Cubic CrAg3S4 from first principles

This crystal was modelled from CrAg3Se4 (P-43m; itself a constructed crystal) by replacing Se by S.

Structure relaxed by PBEsol in the program VASP. Relaxed separately: the machine-learned potential MACE-MPA-0.

Computing times, on virtual CPUs of a shared Intel Xeon server
Method | k-points | One run
PBEsol (VASP) | 6×6×6 | not given
r2SCAN (GPAW) | 6×6×6 | 1.9 min on 8 CPUs
TASK (VASP) | 6×6×6 | not given
HSE06 (VASP) | 4×4×4 | not given
MACE-MPA-0 | n/a | under 1 s on 1 CPU
PBEsol+DMFT (w2dynamics) | 6×6×6 | not given
One run is the wall time to compute the 8-atom cell from scratch, at fixed geometry with those k-points, plus any analysis of its bands, orbitals and charges, which differs between methods. DMFT's k-points and times are for primitive cells, which can have fewer atoms, and one run covers its bands and all the iterations of its loop.

The formation energy's elemental references include the S8 molecule. The density of states is a broadened average over interpolated bands, and can be 20% or more from the value at the Fermi level itself. Bulk CrAg3S4 was computed with parallel spins. At its relaxed geometry under PBEsol, one antiparallel start ends about 110 meV per magnetic atom higher, and no other order was tried.

The crystal is cubic (P-43m). Its primitive cell in JSON:
{"lattice_angstrom": [[5.8798, 0.0, 0.0], [0.0, 5.8798, 0.0], [0.0, 0.0, 5.8798]], "species": ["Cr", "S", "S", "S", "S", "Ag", "Ag", "Ag"], "fractional": [[0.5, 0.5, 0.5], [0.2834, 0.2834, 0.2834], [0.2834, 0.7166, 0.7166], [0.7166, 0.7166, 0.2834], [0.7166, 0.2834, 0.7166], [0.0, 0.5, 0.5], [0.5, 0.0, 0.5], [0.5, 0.5, 0.0]]}

Property | Method and value
Formation energy (eV/atom) | PBEsol gives −0.194, MACE-MPA-0 gives −0.203
Spin moment per atom (μB) | PBEsol gives 0.13
Volume per atom (Å³) | PBEsol gives 25.41, MACE-MPA-0 gives 29.90
Bulk modulus (GPa) | MACE-MPA-0 gives 17
Density of states at E_F (states/eV per atom) | PBEsol gives 0.47

It has no band gap in PBEsol, and the states at the Fermi level are mainly Cr d, S p and Ag d. Dynamical mean-field theory (PBEsol+DMFT in w2dynamics; U = 4.5 eV and J = 0.7 eV on Cr d; a static U of 3 eV on S p) describes the paramagnet at 600 K. Such results depend on U and J, and some true Mott insulators stay metals. The paramagnet is a metal whose quasiparticles are damped, so its mass enhancement is rough. It has a mass enhancement of 2.2 and unscreened d moments of up to 1.3 μB.

At 0 K, MACE-MPA-0 finds no imaginary vibration in a supercell of 64 atoms.